Relaxed surfaces of Sc4Y2O9 (P63cm)

Miller indices refer to the conventional cell with roughly a = 6.1 Å, c = 12.1 Å. A slab's termination, or an adsorbate's site, needn't be the most stable one. Unless it was free, the lattice is the bulk crystal's, which may come from another functional.

A (11-20) slab (72 O, 32 Sc and 16 Y atoms), relaxed in r2SCAN:
120
Lattice="10.5481 0 0 0 12.0456 0 0 0 26.9501" pbc="T T F"
O 0 1.423 7.731
O 3.532 5.218 7.937
O 7.016 5.218 7.937
O 3.73 1.259 8.023
O 6.818 1.259 8.023
O 0 5.339 7.959
Sc 3.562 3.248 8.125
Sc 6.986 3.248 8.125
Sc 0 3.369 8.104
O 5.274 9.949 8.824
Y 1.823 6.469 8.926
Y 8.725 6.469 8.926
O 1.774 8.828 8.863
O 8.775 8.828 8.863
Sc 5.274 0.077 9.02
Y 1.744 0.572 8.969
Y 8.804 0.572 8.969
O 1.778 3.06 9.056
O 8.77 3.06 9.056
O 5.274 3.553 9.135
Sc 5.274 5.854 9.084
Sc 0 9.256 9.712
Sc 3.554 9.32 9.672
Sc 6.994 9.32 9.672
O 0 11.344 9.703
O 3.821 7.233 9.771
O 6.727 7.233 9.771
O 3.338 11.364 9.98
O 7.21 11.364 9.98
O 0 7.189 10.156
O 5.274 1.224 10.762
O 1.889 5.32 10.872
O 8.659 5.32 10.872
O 1.525 1.257 11.067
O 9.023 1.257 11.067
Sc 5.274 3.249 11.136
Sc 1.749 3.311 11.103
Sc 8.799 3.311 11.103
O 5.274 5.279 11.111
O 3.525 9.055 11.838
O 7.024 9.055 11.838
O 0 9.669 11.805
Sc 0 6.09 11.914
Y 3.531 6.544 11.944
Y 7.017 6.544 11.944
Sc 0 12.041 11.95
Y 3.493 0.42 11.984
Y 7.055 0.42 11.984
O 0 3.689 12.031
O 3.501 2.995 12.088
O 7.048 2.995 12.088
O 1.551 7.254 12.805
O 8.997 7.254 12.805
Sc 1.735 9.302 12.787
Sc 8.813 9.302 12.787
Sc 5.274 9.338 12.86
O 5.274 11.352 12.854
O 1.797 11.332 13.017
O 8.751 11.332 13.017
O 5.274 7.309 13.224
O 0 1.286 13.726
O 3.477 5.309 13.933
O 7.071 5.309 13.933
O 3.723 1.231 14.145
O 6.825 1.231 14.145
Sc 0 3.315 14.09
O 0 5.329 14.096
Sc 3.539 3.279 14.163
Sc 7.009 3.279 14.163
O 1.773 9.018 14.862
O 8.775 9.018 14.862
O 5.274 9.712 14.919
Sc 5.274 0.067 15.036
Y 1.743 0.522 15.006
Y 8.805 0.522 15.006
Sc 5.274 6.019 15.001
Y 1.781 6.443 14.966
Y 8.767 6.443 14.966
O 1.75 3.032 15.112
O 8.799 3.032 15.112
O 5.274 3.646 15.145
Sc 0 9.271 15.814
Sc 3.525 9.334 15.847
Sc 7.023 9.334 15.847
O 0 11.302 15.839
O 3.749 7.28 15.883
O 6.799 7.28 15.883
O 3.385 11.343 16.078
O 7.163 11.343 16.078
O 0 7.246 16.188
O 5.274 1.166 16.794
O 1.936 5.341 16.97
O 8.612 5.341 16.97
O 1.453 1.211 17.179
O 9.095 1.211 17.179
Sc 5.274 3.234 17.238
O 5.274 5.321 17.247
Sc 1.72 3.297 17.278
Sc 8.828 3.297 17.278
O 0 9.576 17.815
Sc 0 6.1 17.931
O 3.496 9.083 17.894
O 7.052 9.083 17.894
Sc 0 11.876 17.866
Y 3.451 0.446 18.024
Y 7.097 0.446 18.024
Y 3.53 6.594 17.981
Y 7.018 6.594 17.981
O 3.5 2.806 18.087
O 7.048 2.806 18.087
O 0 3.926 18.126
Sc 1.712 9.271 18.825
Sc 8.836 9.271 18.825
Sc 5.274 9.392 18.846
O 1.544 7.282 18.927
O 9.004 7.282 18.927
O 1.742 11.24 19.013
O 8.806 11.24 19.013
O 5.274 11.362 18.991
O 5.274 7.446 19.219

A (10-10) slab (36 O, 16 Sc and 8 Y atoms), relaxed in r2SCAN with the first 20 atoms held:
60
Lattice="6.09 0 0 0 12.0456 0 0 0 24.3002" pbc="T T F"
O 1.988 5.312 11.092
O 4.102 11.335 11.092
Y 0 0.456 11.166
O 0 3.029 11.166
Sc 2.042 3.285 11.187
Y 0 6.479 11.166
O 0 9.052 11.166
Sc 4.048 9.308 11.187
O 2.151 1.243 11.376
O 3.939 7.266 11.376
Sc 3.045 0.034 12.924
O 4.832 1.243 12.924
Sc 5.051 3.285 12.924
O 3.045 3.626 12.924
O 5.16 5.312 12.924
Sc 3.045 6.057 12.924
O 1.258 7.266 12.924
Sc 1.039 9.308 12.924
O 3.045 9.649 12.924
O 0.93 11.335 12.924
O 1.537 1.187 7.575
O 4.553 7.21 7.575
Sc 1.73 3.226 7.66
O 5.924 3.713 7.72
O 1.975 5.222 7.693
Sc 4.36 9.249 7.66
O 0.166 9.735 7.72
O 4.115 11.245 7.693
Sc 6.077 5.885 7.964
Sc 0.013 11.908 7.964
O 5.176 1.205 9.221
O 0.914 7.228 9.221
Y 3.03 0.448 9.287
O 2.938 2.948 9.323
Y 3.06 6.47 9.287
O 3.152 8.971 9.323
Sc 4.985 3.241 9.381
Sc 1.105 9.264 9.381
O 4.985 5.286 9.581
O 1.105 11.309 9.581
O 2.099 1.254 14.419
O 3.991 7.276 14.419
O 6.031 3.099 14.706
Sc 1.983 3.311 14.662
O 0.059 9.122 14.706
Sc 4.107 9.334 14.662
Y -0.001 0.419 14.761
O 2.007 5.359 14.771
Y 0.001 6.442 14.761
O 4.083 11.381 14.771
Y 3.043 0.582 16.252
O 2.952 2.922 16.337
Y 3.047 6.605 16.252
O 3.138 8.945 16.337
Sc 4.887 3.293 16.4
O 4.832 5.297 16.393
Sc 1.203 9.316 16.4
O 1.257 11.32 16.393
O 5.103 1.318 16.624
O 0.987 7.341 16.624

A (21-30) slab (108 O, 48 Sc and 24 Y atoms), relaxed in r2SCAN with the first 69 atoms held:
180
Lattice="12.0456 0 0 0 16.1125 0 0 0 28.1909" pbc="T T F"
O 1.243 6.092 12.091
O 11.335 0.751 12.246
Sc 3.285 6.134 12.306
Sc 0.034 11.509 12.329
O 3.626 11.509 12.329
Sc 6.057 11.509 12.329
O 9.649 11.509 12.329
Sc 9.308 0.772 12.352
O 5.312 6.154 12.412
O 7.266 0.813 12.567
O 5.312 2.75 12.938
O 7.266 13.198 12.914
Sc 3.285 2.667 13.009
Y 0.456 8.056 12.994
O 3.029 8.056 12.994
Y 6.479 8.056 12.994
O 9.052 8.056 12.994
Sc 9.308 13.405 12.986
O 11.335 13.507 13.021
O 1.243 2.502 13.152
O 7.266 10.158 13.499
Sc 9.308 9.992 13.642
O 5.312 15.265 13.63
Y 0.456 4.604 13.658
O 3.029 4.604 13.658
Y 6.479 4.604 13.658
O 9.052 4.604 13.658
O 11.335 9.91 13.714
Sc 3.285 15.368 13.666
O 1.243 15.574 13.737
O 1.243 11.847 14.084
O 11.335 6.506 14.239
Sc 0.034 1.151 14.322
O 3.626 1.151 14.322
Sc 6.057 1.151 14.322
O 9.649 1.151 14.322
Sc 9.308 6.526 14.346
Sc 3.285 11.888 14.299
O 5.312 11.909 14.406
O 7.266 6.568 14.561
O 7.266 2.84 14.908
O 5.312 8.504 14.931
Sc 9.308 3.047 14.979
O 11.335 3.149 15.015
Sc 3.285 8.422 15.003
Y 0.456 13.811 14.987
O 3.029 13.811 14.987
Y 6.479 13.811 14.987
O 9.052 13.811 14.987
O 1.243 8.256 15.146
O 7.266 15.912 15.493
O 5.312 4.907 15.624
Sc 9.308 15.747 15.636
Sc 3.285 5.01 15.659
O 1.243 5.216 15.731
Y 0.456 10.358 15.651
O 3.029 10.358 15.651
Y 6.479 10.358 15.651
O 9.052 10.358 15.651
O 11.335 15.665 15.707
O 1.243 1.489 16.078
O 11.335 12.26 16.232
Sc 3.285 1.53 16.293
Sc 0.034 6.905 16.316
O 3.626 6.905 16.316
Sc 6.057 6.905 16.316
O 9.649 6.905 16.316
Sc 9.308 12.281 16.339
O 5.312 1.551 16.399
O 5.245 14.171 7.735
O 1.196 14.533 7.79
Sc 3.273 14.456 7.803
O 1.398 10.747 8.167
O 5.333 10.744 8.409
O 9.76 15.891 8.37
O 3.725 0.11 8.459
Sc 3.363 10.847 8.484
Sc 11.907 15.922 8.664
Sc 5.924 16.014 8.689
O 7.223 1.473 8.798
Sc 9.276 1.586 8.937
O 11.266 1.794 9.018
O 5.259 7.312 9.01
O 8.802 12.588 9.026
O 1.272 7.166 9.12
Sc 3.267 7.335 9.117
Y 0.599 12.656 9.074
Y 6.448 12.656 9.056
O 3.046 12.78 9.061
Sc 9.247 14.425 9.604
O 7.203 14.748 9.587
Sc 3.223 3.915 9.737
O 5.219 3.89 9.724
O 1.254 4.192 9.716
Y 6.492 9.141 9.716
Y 0.557 9.247 9.713
O 8.854 9.191 9.703
O 3.067 9.254 9.737
O 11.325 14.366 9.837
O 1.208 0.306 10.136
O 11.347 11.115 10.172
Sc 3.247 0.451 10.342
O 9.891 5.761 10.322
Sc 9.249 11.068 10.267
Sc 0.075 5.811 10.414
O 3.568 5.815 10.382
Sc 5.891 5.785 10.451
O 5.289 0.418 10.553
O 7.175 11.143 10.612
O 9.013 2.257 10.895
Y 0.401 2.371 10.875
Y 6.514 2.381 10.875
O 7.241 7.355 10.925
Sc 9.317 7.62 10.87
O 5.32 13.119 10.949
O 2.971 2.371 10.979
O 11.38 7.857 11.009
Sc 3.315 13.084 11.073
O 1.271 12.84 11.166
O 7.276 4.442 11.449
Sc 9.343 4.279 11.526
O 5.317 9.455 11.623
O 11.36 4.12 11.744
Sc 3.309 9.623 11.732
O 1.259 9.834 11.73
Y 0.45 14.971 11.743
O 3.007 14.991 11.673
Y 6.533 14.978 11.748
O 9.04 14.954 11.668
O 7.26 12.318 16.544
O 7.296 8.604 16.926
Sc 9.336 8.792 16.929
O 5.366 14.314 16.896
Y 0.466 3.393 17.048
O 9.09 3.434 16.979
O 3.075 3.49 17.013
O 11.347 8.971 17.043
Y 6.402 3.409 17.056
Sc 3.309 14.194 17.115
O 1.222 13.942 17.166
O 7.262 5.556 17.438
Sc 9.328 5.362 17.616
O 5.361 10.595 17.641
Y 0.483 16.049 17.606
O 9.029 16.044 17.609
O 2.91 16.109 17.556
Y 6.563 16.09 17.596
O 11.362 5.327 17.722
O 1.215 11.079 17.723
Sc 3.301 10.851 17.779
O 1.2 7.325 18.002
O 11.288 1.763 18.164
Sc 9.329 1.887 18.217
Sc 6.076 12.661 18.216
Sc 11.931 12.658 18.185
Sc 3.281 7.446 18.325
O 9.603 12.632 18.26
O 3.893 12.688 18.338
O 5.363 7.382 18.419
O 7.358 1.875 18.478
O 9.098 9.198 18.929
Y 0.461 9.326 18.942
Y 6.622 9.257 18.942
O 7.267 14.342 18.935
Sc 9.269 14.515 18.887
O 11.264 14.58 18.944
Sc 3.276 4.082 18.978
O 5.297 4.144 19.011
O 2.835 9.282 18.954
O 1.309 3.801 19.142
Y 0.576 5.87 19.445
O 8.963 5.782 19.521
O 2.893 5.927 19.546
Y 6.568 5.894 19.456
Sc 9.307 11.106 19.541
O 7.32 11.329 19.524
O 11.296 11.134 19.655
Sc 9.354 7.563 20.206
O 11.378 7.626 20.235
O 7.369 7.761 20.5
